Relaxed structures from a DFT study of the reaction N-SiH(NMe2)2* + NH3 → N-SiH(NH2)(NMe2)* + HNMe2 (co-reactant's ligand exchange; following N-H* + SiH(NMe2)3 → N-SiH(NMe2)2* + HNMe2; the grafted Si is bonded to one NH of the surface) on β-Si3N4(0001) with 6.0 NH2 and 6.0 NH per nm²

They can include metastable forms and reference structures, such as a clean host or a free molecule. Learned potentials proposed many of the starting structures, and made any amorphous part.

A slab (C4H60N72Si46), relaxed in r2SCAN+rVV10 with the first 60 atoms held:
182
Lattice="13.1581 0 0 -6.5791 11.3953 0 0 0 27.5" pbc="T T F"
H 10.907 0.976 6
H 6.859 1.361 6
H 1.971 1.461 6
H 4.328 4.775 6
H 0.28 5.159 6
H 8.55 5.26 6
H -2.251 8.573 6
H 6.859 8.958 6
H 1.971 9.058 6
H 4.546 1.866 6.36
H -0.657 2.727 6.36
H 9.268 3.005 6.359
H -2.033 5.664 6.36
H 5.922 6.525 6.36
H 2.69 6.803 6.359
H 4.546 9.463 6.36
H -0.657 10.323 6.36
H -3.89 10.602 6.359
N 8.772 0 7.197
Si 10.487 0.212 7.197
Si 7.731 1.378 7.197
Si 1.52 2.207 7.197
N -0.203 2.392 7.197
N 4.609 2.426 7.197
N 8.752 2.779 7.197
N 2.193 3.798 7.197
Si 3.908 4.011 7.197
Si 1.152 5.177 7.197
Si 8.099 6.006 7.197
N -1.97 6.225 7.197
N 6.376 6.19 7.197
N 2.173 6.577 7.197
N -4.386 7.597 7.197
Si -2.672 7.809 7.197
Si 7.731 8.975 7.197
Si 1.52 9.804 7.197
N -0.203 9.989 7.197
N 4.609 10.023 7.197
N -4.406 10.375 7.197
N 4.386 0 8.649
N 10.985 1.02 8.649
N 1.97 1.372 8.649
N 6.782 1.406 8.649
Si 5.059 1.591 8.649
Si -1.152 2.42 8.649
Si 9.251 3.586 8.649
N -2.193 3.798 8.649
N 4.406 4.818 8.649
N 0.203 5.205 8.649
N 8.549 5.171 8.649
Si -1.52 5.39 8.649
Si 5.427 6.218 8.649
Si 2.672 7.384 8.649
N 4.386 7.597 8.649
N -2.173 8.617 8.649
N 1.97 8.969 8.649
N 6.782 9.003 8.649
Si 5.059 9.188 8.649
Si -1.152 10.017 8.649
Si -3.908 11.183 8.649
Si 10.492 0.201 10.103
Si 7.738 1.389 10.102
Si 1.505 2.209 10.101
N -0.22 2.392 10.096
N 4.616 2.413 10.095
N 8.761 2.791 10.095
N 2.192 3.799 10.126
Si 3.913 3.998 10.101
Si 1.159 5.188 10.101
Si 8.086 6.007 10.102
N -1.963 6.211 10.096
N 6.361 6.19 10.095
N 2.183 6.59 10.094
N -4.387 7.597 10.131
Si -2.666 7.797 10.101
Si 7.738 8.988 10.101
Si 1.505 9.802 10.104
N -0.219 9.989 10.095
N 4.616 10.009 10.096
N -4.4 10.389 10.094
N 2.193 11.393 10.132
N 4.383 0.004 11.646
N 10.989 1.002 11.559
N 1.952 1.378 11.554
N 6.794 1.42 11.555
Si 5.076 1.589 11.557
Si -1.162 2.408 11.561
Si 9.248 3.601 11.557
N 4.413 4.799 11.554
N 0.216 5.223 11.556
N 8.536 5.176 11.556
Si -1.504 5.388 11.559
Si 5.419 6.201 11.557
Si 2.671 7.397 11.554
N -2.17 8.602 11.553
N 1.946 8.967 11.564
N 6.795 9.016 11.555
Si 5.076 9.183 11.556
Si -1.168 10.01 11.554
Si -3.914 11.202 11.554
N -2.192 3.8 11.653
N 4.389 7.595 11.654
N -0.157 2.413 12.943
N 4.577 2.455 12.943
N 8.751 2.725 12.938
N 6.426 6.211 12.939
N -2.007 6.258 12.943
N 2.194 6.512 12.944
N -0.167 10.024 12.934
N 4.558 10.05 12.937
N -4.408 10.329 12.937
Si 10.47 0.229 13.022
Si 7.719 1.364 13.02
Si 1.539 2.209 13.019
Si 3.901 4.021 13.019
Si 1.144 5.153 13.017
Si 8.122 6.008 13.019
Si -2.676 7.831 13.02
Si 7.729 8.961 13.014
Si 1.523 9.812 13.021
N 2.197 3.796 13.158
N -4.383 7.599 13.181
N 2.187 11.394 13.174
H 4.165 1.825 13.63
H 9.504 2.682 13.624
H -0.492 3.087 13.631
H -2.422 5.628 13.629
H 2.996 6.377 13.565
H 6.081 6.877 13.628
H 4.169 9.418 13.632
H -3.653 10.291 13.62
H -0.521 10.676 13.633
H 1.905 7.918 14.228
N 10.902 1.119 14.436
N 6.732 1.291 14.437
N 2.11 1.395 14.433
N 4.3 4.937 14.424
N 0.165 5.075 14.436
N 8.686 5.179 14.427
N -2.261 8.741 14.429
N 1.994 8.921 14.43
N 6.729 8.898 14.425
H 1.787 0.453 14.599
H 11.877 1.331 14.587
H 6.076 2.042 14.593
H 8.372 4.229 14.565
H 5.267 5.124 14.64
H -0.51 5.814 14.571
H -1.289 8.918 14.645
H 6.085 9.664 14.561
H 3.732 4.751 15.241
H 10.446 0.805 15.282
H 7.248 1.06 15.275
H 2.073 1.959 15.271
H 0.72 4.91 15.27
H 8.628 5.716 15.281
H -2.77 8.455 15.254
H 7.231 8.687 15.276
H 4.223 7.923 15.419
Si 1.789 9.356 16.061
H 2.035 10.821 16.217
H 0.273 7.053 16.431
C 4.227 8.091 16.494
H 4.929 8.91 16.716
H -1.315 7.696 16.844
N 0.232 9.122 16.759
H 2.408 6.21 16.99
H 4.627 7.186 16.971
N 2.886 8.368 16.981
N 2.317 5.198 17.108
C -0.242 7.787 17.053
H -1.582 10.148 17.06
H -0.127 11.141 17.17
C -0.54 10.16 17.404
H 3.127 4.892 17.636
H 1.52 5.054 17.719
H -0.089 7.51 18.109
C 2.865 8.524 18.426
H -0.549 10.047 18.5
H 1.856 8.758 18.768
H 3.536 9.327 18.768
H 3.186 7.598 18.918

A slab (C4H60N72Si46), relaxed in r2SCAN+rVV10 with the first 60 atoms held:
182
Lattice="13.1581 0 0 -6.5791 11.3953 0 0 0 27.5" pbc="T T F"
H 10.907 0.976 6
H 6.859 1.361 6
H 1.971 1.461 6
H 4.328 4.775 6
H 0.28 5.159 6
H 8.55 5.26 6
H -2.251 8.573 6
H 6.859 8.958 6
H 1.971 9.058 6
H 4.546 1.866 6.36
H -0.657 2.727 6.36
H 9.268 3.005 6.359
H -2.033 5.664 6.36
H 5.922 6.525 6.36
H 2.69 6.803 6.359
H 4.546 9.463 6.36
H -0.657 10.323 6.36
H -3.89 10.602 6.359
N 8.772 0 7.197
Si 10.487 0.212 7.197
Si 7.731 1.378 7.197
Si 1.52 2.207 7.197
N -0.203 2.392 7.197
N 4.609 2.426 7.197
N 8.752 2.779 7.197
N 2.193 3.798 7.197
Si 3.908 4.011 7.197
Si 1.152 5.177 7.197
Si 8.099 6.006 7.197
N -1.97 6.225 7.197
N 6.376 6.19 7.197
N 2.173 6.577 7.197
N -4.386 7.597 7.197
Si -2.672 7.809 7.197
Si 7.731 8.975 7.197
Si 1.52 9.804 7.197
N -0.203 9.989 7.197
N 4.609 10.023 7.197
N -4.406 10.375 7.197
N 4.386 0 8.649
N 10.985 1.02 8.649
N 1.97 1.372 8.649
N 6.782 1.406 8.649
Si 5.059 1.591 8.649
Si -1.152 2.42 8.649
Si 9.251 3.586 8.649
N -2.193 3.798 8.649
N 4.406 4.818 8.649
N 0.203 5.205 8.649
N 8.549 5.171 8.649
Si -1.52 5.39 8.649
Si 5.427 6.218 8.649
Si 2.672 7.384 8.649
N 4.386 7.597 8.649
N -2.173 8.617 8.649
N 1.97 8.969 8.649
N 6.782 9.003 8.649
Si 5.059 9.188 8.649
Si -1.152 10.017 8.649
Si -3.908 11.183 8.649
Si 10.492 0.202 10.103
Si 7.739 1.389 10.101
Si 1.504 2.209 10.103
N -0.22 2.394 10.097
N 4.615 2.414 10.093
N 8.761 2.792 10.095
N 2.193 3.8 10.13
Si 3.913 3.999 10.101
Si 1.158 5.19 10.105
Si 8.086 6.007 10.101
N -1.961 6.211 10.095
N 6.361 6.191 10.093
N 2.184 6.59 10.097
N -4.387 7.597 10.13
Si -2.666 7.796 10.101
Si 7.738 8.987 10.1
Si 1.506 9.801 10.106
N -0.218 9.986 10.094
N 4.615 10.01 10.095
N -4.402 10.389 10.093
N 2.193 11.392 10.13
Si 5.073 1.579 11.549
N 10.989 1.003 11.558
N 1.948 1.376 11.556
N 6.792 1.421 11.551
Si -1.164 2.41 11.561
Si 9.247 3.602 11.557
N 4.418 4.799 11.558
N 0.22 5.228 11.563
N 8.528 5.175 11.557
Si -1.502 5.389 11.56
Si 5.42 6.208 11.553
Si 2.671 7.397 11.559
N -2.172 8.6 11.552
N 1.945 8.965 11.568
N 6.794 9.02 11.555
Si 5.075 9.186 11.555
Si -1.169 10.005 11.552
Si -3.916 11.201 11.553
N -2.198 11.392 11.636
N -2.193 3.802 11.651
N 4.389 7.598 11.652
N -0.16 2.421 12.944
N 4.554 2.43 12.932
N 8.748 2.726 12.936
N 6.423 6.233 12.939
N -2.021 6.258 12.938
N -0.17 10.022 12.932
N 4.556 10.052 12.936
N -4.407 10.33 12.938
Si 10.467 0.231 13.021
Si 7.716 1.364 13.016
Si 1.534 2.207 13.022
Si 3.9 4.004 13.008
Si 1.142 5.154 13.034
Si 8.12 6.013 13.018
N 2.206 6.506 12.951
Si -2.68 7.833 13.02
Si 7.727 8.967 13.015
Si 1.52 9.813 13.025
N 8.764 0.001 13.166
N 2.199 3.794 13.174
N -4.387 7.603 13.181
H 4.132 1.797 13.611
H 9.501 2.679 13.623
H -0.491 3.101 13.63
H -2.435 5.627 13.623
H 2.989 6.406 13.597
H 6.101 6.939 13.602
H 4.171 9.422 13.635
H -3.647 10.283 13.617
H -0.528 10.667 13.634
H 1.877 7.945 14.297
N 10.894 1.119 14.436
N 6.725 1.292 14.427
N 2.096 1.387 14.439
N 4.407 4.857 14.44
N 0.146 5.091 14.433
H 5.383 5.133 14.404
N 8.675 5.18 14.425
N -2.266 8.746 14.425
N 6.722 8.898 14.422
H -0.553 5.816 14.513
N 1.984 8.951 14.454
H 1.778 0.438 14.576
H 11.866 1.341 14.593
H 6.063 2.038 14.578
H 8.373 4.226 14.562
H -1.295 8.923 14.646
H 6.079 9.663 14.568
H -2.776 8.461 15.25
H 10.431 0.814 15.281
H 7.231 1.054 15.269
H 1.982 1.936 15.281
H 4.265 4.267 15.253
H 0.666 4.989 15.303
H 8.632 5.712 15.282
H 7.214 8.666 15.274
H 4.199 8.035 15.519
H 2.911 5.435 16.079
Si 1.752 9.467 16.066
H 1.972 10.942 16.139
H 0.198 7.171 16.46
C 4.187 8.214 16.593
N 0.182 9.255 16.741
N 2.22 5.393 16.825
H 4.918 9.007 16.819
H -1.373 7.845 16.892
N 2.851 8.556 17.045
H -1.62 10.317 16.984
H 4.533 7.297 17.086
C -0.295 7.927 17.072
H -0.15 11.282 17.144
H 2.167 6.346 17.178
C -0.589 10.308 17.361
H 2.617 4.824 17.564
H -0.121 7.672 18.13
C 2.796 8.731 18.485
H -0.634 10.193 18.456
H 1.789 9.015 18.795
H 3.493 9.507 18.837
H 3.062 7.798 18.999

A slab (C4H60N72Si46), relaxed in r2SCAN+rVV10 with the first 60 atoms held:
182
Lattice="13.1581 0 0 -6.5791 11.3953 0 0 0 27.5" pbc="T T F"
H 10.907 0.976 6
H 6.859 1.361 6
H 1.971 1.461 6
H 4.328 4.775 6
H 0.28 5.159 6
H 8.55 5.26 6
H -2.251 8.573 6
H 6.859 8.958 6
H 1.971 9.058 6
H 4.546 1.866 6.36
H -0.657 2.727 6.36
H 9.268 3.005 6.359
H -2.033 5.664 6.36
H 5.922 6.525 6.36
H 2.69 6.803 6.359
H 4.546 9.463 6.36
H -0.657 10.323 6.36
H -3.89 10.602 6.359
N 8.772 0 7.197
Si 10.487 0.212 7.197
Si 7.731 1.378 7.197
Si 1.52 2.207 7.197
N -0.203 2.392 7.197
N 4.609 2.426 7.197
N 8.752 2.779 7.197
N 2.193 3.798 7.197
Si 3.908 4.011 7.197
Si 1.152 5.177 7.197
Si 8.099 6.006 7.197
N -1.97 6.225 7.197
N 6.376 6.19 7.197
N 2.173 6.577 7.197
N -4.386 7.597 7.197
Si -2.672 7.809 7.197
Si 7.731 8.975 7.197
Si 1.52 9.804 7.197
N -0.203 9.989 7.197
N 4.609 10.023 7.197
N -4.406 10.375 7.197
N 4.386 0 8.649
N 10.985 1.02 8.649
N 1.97 1.372 8.649
N 6.782 1.406 8.649
Si 5.059 1.591 8.649
Si -1.152 2.42 8.649
Si 9.251 3.586 8.649
N -2.193 3.798 8.649
N 4.406 4.818 8.649
N 0.203 5.205 8.649
N 8.549 5.171 8.649
Si -1.52 5.39 8.649
Si 5.427 6.218 8.649
Si 2.672 7.384 8.649
N 4.386 7.597 8.649
N -2.173 8.617 8.649
N 1.97 8.969 8.649
N 6.782 9.003 8.649
Si 5.059 9.188 8.649
Si -1.152 10.017 8.649
Si -3.908 11.183 8.649
Si 10.491 0.2 10.102
Si 7.737 1.389 10.104
Si 1.505 2.208 10.102
N -0.219 2.394 10.095
N 4.614 2.413 10.093
N 8.761 2.791 10.094
N 2.192 3.799 10.132
Si 3.913 3.998 10.101
Si 1.159 5.189 10.102
Si 8.086 6.007 10.102
N -1.961 6.213 10.095
N 6.36 6.188 10.095
N 2.182 6.59 10.095
N -4.386 7.597 10.13
Si -2.665 7.798 10.102
Si 7.738 8.987 10.101
Si 1.505 9.802 10.107
N -0.22 9.988 10.096
N 4.616 10.009 10.096
N -4.402 10.39 10.094
N 2.192 11.393 10.131
N 4.38 0.001 11.642
N 10.993 1.003 11.556
N 1.944 1.375 11.558
N 6.792 1.423 11.555
Si 5.073 1.584 11.552
Si -1.163 2.41 11.556
Si 9.249 3.601 11.554
N -2.19 3.801 11.647
N 4.411 4.797 11.557
N 0.218 5.224 11.559
N 8.535 5.175 11.555
Si -1.503 5.389 11.557
Si 5.418 6.202 11.557
Si 2.668 7.4 11.556
N -2.168 8.6 11.556
N 1.944 8.968 11.567
N 6.795 9.015 11.555
Si 5.076 9.181 11.555
Si -1.166 10.008 11.558
Si -3.916 11.199 11.554
N 4.388 7.593 11.652
N -0.164 2.42 12.943
N 4.548 2.442 12.933
N 8.759 2.723 12.929
N 6.425 6.213 12.938
N -2.011 6.255 12.94
N 2.197 6.51 12.945
N -0.166 10.032 12.938
N 4.554 10.045 12.934
N -4.405 10.321 12.936
Si 10.469 0.227 13.013
Si 7.717 1.369 13.025
Si 1.531 2.206 13.022
Si 3.895 4.015 13.015
Si 1.143 5.158 13.022
Si 8.121 6.001 13.021
Si -2.678 7.826 13.02
Si 7.728 8.956 13.015
Si 1.526 9.818 13.029
N 8.77 0.006 13.164
N 2.189 3.795 13.185
N -4.383 7.593 13.182
H 4.133 1.808 13.615
H 9.489 2.716 13.637
H -0.505 3.094 13.628
H -2.414 5.622 13.63
H 2.989 6.392 13.58
H 6.088 6.89 13.62
H 4.148 9.415 13.622
H -3.645 10.276 13.615
H -0.513 10.684 13.641
H 1.892 7.944 14.274
N 6.73 1.331 14.439
N 2.091 1.373 14.428
N 4.336 4.924 14.418
N 0.145 5.101 14.433
N 8.671 5.174 14.439
N -2.253 8.732 14.427
N 2.007 8.947 14.442
N 6.726 8.888 14.421
N 10.934 1.081 14.454
H 11.927 1.263 14.538
H 6.035 2.066 14.467
H 1.788 0.42 14.562
H 8.315 4.245 14.619
H 5.318 5.12 14.554
H -0.498 5.867 14.574
H -1.278 8.916 14.623
H 6.064 9.638 14.561
H 10.597 0.585 15.273
H 7.308 1.402 15.273
H 2.043 1.906 15.285
H 3.901 4.61 15.275
H 0.655 4.893 15.281
H 8.619 5.743 15.273
H -2.746 8.449 15.262
H 7.212 8.66 15.277
H 4.162 7.877 15.407
H 9.72 2.448 15.922
Si 1.819 9.411 16.079
H 2.062 10.881 16.169
C 4.157 7.912 16.495
N 8.979 2.574 16.608
H -1.162 7.652 16.746
H -1.589 10.201 16.72
H 5.014 8.521 16.822
N 0.275 9.206 16.812
H 4.326 6.891 16.862
H 0.52 7.134 16.949
H -0.18 11.247 16.876
N 2.903 8.432 16.994
H 9.148 3.467 17.058
C -0.203 7.905 17.221
C -0.601 10.292 17.191
H 9.121 1.861 17.316
H -0.354 7.854 18.311
H -0.753 10.32 18.281
C 2.866 8.466 18.441
H 1.919 8.881 18.789
H 2.969 7.456 18.86
H 3.681 9.075 18.86

A slab (C4H60N72Si46), relaxed in r2SCAN+rVV10 with the first 60 atoms held:
182
Lattice="13.1581 0 0 -6.5791 11.3953 0 0 0 27.5" pbc="T T F"
H 10.907 0.976 6
H 6.859 1.361 6
H 1.971 1.461 6
H 4.328 4.775 6
H 0.28 5.159 6
H 8.55 5.26 6
H -2.251 8.573 6
H 6.859 8.958 6
H 1.971 9.058 6
H 4.546 1.866 6.36
H -0.657 2.727 6.36
H 9.268 3.005 6.359
H -2.033 5.664 6.36
H 5.922 6.525 6.36
H 2.69 6.803 6.359
H 4.546 9.463 6.36
H -0.657 10.323 6.36
H -3.89 10.602 6.359
N 8.772 0 7.197
Si 10.487 0.212 7.197
Si 7.731 1.378 7.197
Si 1.52 2.207 7.197
N -0.203 2.392 7.197
N 4.609 2.426 7.197
N 8.752 2.779 7.197
N 2.193 3.798 7.197
Si 3.908 4.011 7.197
Si 1.152 5.177 7.197
Si 8.099 6.006 7.197
N -1.97 6.225 7.197
N 6.376 6.19 7.197
N 2.173 6.577 7.197
N -4.386 7.597 7.197
Si -2.672 7.809 7.197
Si 7.731 8.975 7.197
Si 1.52 9.804 7.197
N -0.203 9.989 7.197
N 4.609 10.023 7.197
N -4.406 10.375 7.197
N 4.386 0 8.649
N 10.985 1.02 8.649
N 1.97 1.372 8.649
N 6.782 1.406 8.649
Si 5.059 1.591 8.649
Si -1.152 2.42 8.649
Si 9.251 3.586 8.649
N -2.193 3.798 8.649
N 4.406 4.818 8.649
N 0.203 5.205 8.649
N 8.549 5.171 8.649
Si -1.52 5.39 8.649
Si 5.427 6.218 8.649
Si 2.672 7.384 8.649
N 4.386 7.597 8.649
N -2.173 8.617 8.649
N 1.97 8.969 8.649
N 6.782 9.003 8.649
Si 5.059 9.188 8.649
Si -1.152 10.017 8.649
Si -3.908 11.183 8.649
Si 10.492 0.201 10.103
Si 7.738 1.389 10.102
Si 1.505 2.209 10.101
N -0.22 2.392 10.097
N 4.616 2.413 10.095
N 8.761 2.791 10.095
N 2.192 3.799 10.126
Si 3.913 3.998 10.101
Si 1.158 5.188 10.101
Si 8.086 6.007 10.102
N -1.963 6.212 10.095
N 6.361 6.19 10.095
N 2.182 6.589 10.094
N -4.387 7.597 10.13
Si -2.666 7.798 10.101
Si 7.738 8.987 10.101
Si 1.505 9.802 10.104
N -0.219 9.989 10.095
N 4.616 10.009 10.096
N -4.4 10.389 10.094
N 2.193 11.393 10.132
N 4.383 0.004 11.646
N 10.989 1.002 11.558
N 1.952 1.378 11.554
N 6.794 1.419 11.554
Si 5.076 1.589 11.557
Si -1.162 2.408 11.561
Si 9.248 3.601 11.557
N 4.412 4.799 11.554
N 0.215 5.223 11.555
N 8.536 5.176 11.555
Si -1.504 5.388 11.559
Si 5.419 6.201 11.557
Si 2.67 7.397 11.554
N -2.171 8.603 11.553
N 1.947 8.967 11.564
N 6.795 9.016 11.555
Si 5.076 9.182 11.556
Si -1.168 10.009 11.554
Si -3.914 11.202 11.554
N -2.192 3.8 11.653
N 4.389 7.595 11.654
N -0.157 2.413 12.943
N 4.578 2.456 12.944
N 8.75 2.726 12.938
N 6.426 6.209 12.939
N -2.007 6.259 12.942
N 2.194 6.512 12.943
N -0.167 10.023 12.935
N 4.56 10.05 12.937
N -4.409 10.329 12.937
Si 10.47 0.229 13.021
Si 7.719 1.364 13.019
Si 1.539 2.209 13.019
Si 3.9 4.021 13.019
Si 1.144 5.153 13.017
Si 8.121 6.008 13.019
Si -2.677 7.831 13.019
Si 7.728 8.961 13.014
Si 1.523 9.812 13.021
N 8.767 -0.001 13.173
N 2.197 3.797 13.158
N -4.383 7.599 13.18
H 4.168 1.826 13.632
H 9.502 2.685 13.625
H -0.494 3.085 13.632
H -2.418 5.628 13.629
H 2.995 6.378 13.565
H 6.079 6.873 13.629
H 4.172 9.42 13.633
H -3.654 10.291 13.62
H -0.521 10.674 13.634
H 1.905 7.92 14.23
N 10.9 1.118 14.437
N 6.734 1.289 14.437
N 2.11 1.395 14.433
N 4.299 4.936 14.425
N 0.166 5.077 14.437
N 8.685 5.18 14.428
N -2.262 8.742 14.428
N 1.996 8.923 14.43
N 6.729 8.896 14.425
H 1.786 0.454 14.598
H 11.875 1.327 14.592
H 6.081 2.041 14.6
H 8.369 4.232 14.571
H 5.265 5.121 14.644
H -0.505 5.82 14.573
H -1.289 8.915 14.643
H 6.089 9.665 14.567
H 3.727 4.75 15.239
H 10.44 0.805 15.281
H 7.249 1.047 15.273
H 2.068 1.96 15.271
H 0.724 4.914 15.27
H 8.636 5.721 15.28
H -2.771 8.458 15.253
H 7.232 8.68 15.275
H 4.218 7.928 15.419
Si 1.788 9.356 16.062
H 2.035 10.82 16.217
H 0.291 7.052 16.476
C 4.218 8.071 16.498
H 4.934 8.871 16.743
H -1.314 7.694 16.815
N 0.231 9.126 16.762
H 2.4 6.201 16.993
H 4.597 7.148 16.957
N 2.88 8.364 16.983
H -1.586 10.171 16.982
N 2.299 5.191 17.105
C -0.251 7.796 17.062
H -0.127 11.15 17.149
C -0.558 10.174 17.369
H 3.114 4.869 17.615
H 1.51 5.05 17.726
H -0.137 7.542 18.129
C 2.857 8.509 18.429
H -0.612 10.063 18.463
H 1.852 8.763 18.769
H 3.545 9.294 18.778
H 3.155 7.572 18.916

A slab (C2H53N71Si46), relaxed in r2SCAN+rVV10 with the first 60 atoms held:
172
Lattice="13.1581 0 0 -6.5791 11.3953 0 0 0 27.5" pbc="T T F"
H 10.907 0.976 6
H 6.859 1.361 6
H 1.971 1.461 6
H 4.328 4.775 6
H 0.28 5.159 6
H 8.55 5.26 6
H -2.251 8.573 6
H 6.859 8.958 6
H 1.971 9.058 6
H 4.546 1.866 6.36
H -0.657 2.727 6.36
H 9.268 3.005 6.359
H -2.033 5.664 6.36
H 5.922 6.525 6.36
H 2.69 6.803 6.359
H 4.546 9.463 6.36
H -0.657 10.323 6.36
H -3.89 10.602 6.359
N 8.772 0 7.197
Si 10.487 0.212 7.197
Si 7.731 1.378 7.197
Si 1.52 2.207 7.197
N -0.203 2.392 7.197
N 4.609 2.426 7.197
N 8.752 2.779 7.197
N 2.193 3.798 7.197
Si 3.908 4.011 7.197
Si 1.152 5.177 7.197
Si 8.099 6.006 7.197
N -1.97 6.225 7.197
N 6.376 6.19 7.197
N 2.173 6.577 7.197
N -4.386 7.597 7.197
Si -2.672 7.809 7.197
Si 7.731 8.975 7.197
Si 1.52 9.804 7.197
N -0.203 9.989 7.197
N 4.609 10.023 7.197
N -4.406 10.375 7.197
N 4.386 0 8.649
N 10.985 1.02 8.649
N 1.97 1.372 8.649
N 6.782 1.406 8.649
Si 5.059 1.591 8.649
Si -1.152 2.42 8.649
Si 9.251 3.586 8.649
N -2.193 3.798 8.649
N 4.406 4.818 8.649
N 0.203 5.205 8.649
N 8.549 5.171 8.649
Si -1.52 5.39 8.649
Si 5.427 6.218 8.649
Si 2.672 7.384 8.649
N 4.386 7.597 8.649
N -2.173 8.617 8.649
N 1.97 8.969 8.649
N 6.782 9.003 8.649
Si 5.059 9.188 8.649
Si -1.152 10.017 8.649
Si -3.908 11.183 8.649
N 8.772 -0.001 10.133
Si 10.493 0.201 10.103
Si 7.738 1.39 10.103
Si 1.506 2.208 10.102
N -0.219 2.393 10.094
N 4.617 2.414 10.095
N 8.759 2.793 10.095
N 2.193 3.799 10.132
Si 3.914 3.999 10.102
Si 1.159 5.189 10.102
Si 8.086 6.007 10.103
N -1.962 6.212 10.095
N 6.36 6.19 10.095
N 2.183 6.59 10.095
N -4.386 7.597 10.131
Si -2.665 7.797 10.102
Si 7.738 8.987 10.103
Si 1.505 9.804 10.102
N -0.219 9.989 10.093
N 4.617 10.009 10.096
N -4.399 10.389 10.095
N 4.384 0.001 11.646
N 10.991 1.003 11.555
N 1.952 1.376 11.556
N 6.795 1.421 11.558
Si 5.076 1.587 11.556
Si -1.163 2.409 11.555
Si 9.246 3.602 11.558
N -2.193 3.799 11.648
N 4.413 4.8 11.557
N 0.217 5.221 11.556
N 8.532 5.176 11.557
Si -1.504 5.386 11.556
Si 5.419 6.206 11.557
Si 2.67 7.4 11.555
N -2.169 8.6 11.556
N 1.949 8.971 11.558
N 6.795 9.018 11.558
Si 5.076 9.185 11.558
Si -1.166 10.007 11.552
Si -3.912 11.199 11.556
N 4.388 7.597 11.652
N -0.154 2.426 12.934
N 4.568 2.45 12.942
N 8.752 2.728 12.941
N 6.424 6.219 12.939
N -2.017 6.251 12.936
N 2.19 6.511 12.94
N -0.158 10.03 12.929
N 4.56 10.053 12.939
N -4.403 10.322 12.939
Si 10.478 0.235 13.023
Si 7.723 1.366 13.022
Si 1.538 2.207 13.019
Si 3.901 4.02 13.018
Si 1.145 5.155 13.019
Si 8.119 6.008 13.022
Si -2.679 7.825 13.021
Si 7.725 8.961 13.021
Si 1.534 9.816 13.017
N 8.774 0.004 13.184
N 2.197 3.795 13.182
N -4.385 7.6 13.186
H 4.153 1.817 13.625
H 9.51 2.679 13.622
H -0.496 3.1 13.618
H -2.426 5.619 13.623
H 2.971 6.42 13.593
H 6.083 6.896 13.621
H 4.172 9.419 13.634
H -3.649 10.285 13.624
H -0.511 10.699 13.61
H 1.826 7.946 14.298
N 10.92 1.147 14.419
N 6.732 1.29 14.441
N 2.097 1.375 14.428
N 4.337 4.93 14.425
N 0.143 5.091 14.424
N 8.681 5.18 14.429
N -2.224 8.715 14.434
N 2.004 8.943 14.424
N 6.722 8.893 14.43
H 11.9 1.36 14.538
H 1.779 0.426 14.562
H 6.076 2.046 14.582
H 8.375 4.228 14.571
H 5.317 5.132 14.562
H -0.515 5.846 14.559
H -1.233 8.851 14.583
H 6.071 9.651 14.577
H 10.512 0.796 15.275
H 7.259 1.1 15.284
H 2.027 1.91 15.282
H 3.903 4.609 15.28
H 0.641 4.886 15.279
H 8.636 5.717 15.283
H -2.664 8.384 15.282
H 7.215 8.662 15.281
H -0.1 10.358 15.986
Si 2.103 9.448 16.057
H 3.12 10.53 16.173
H 4.461 7.245 16.447
H 2.19 6.221 16.6
N 0.541 9.896 16.614
H 4.666 8.908 17.027
N 2.688 8.22 17.108
H 0.85 7.221 17.204
C 4.116 7.979 17.193
C 1.915 7.012 17.317
H 0.414 10.227 17.559
H 4.383 7.601 18.187
H 2.082 6.615 18.326
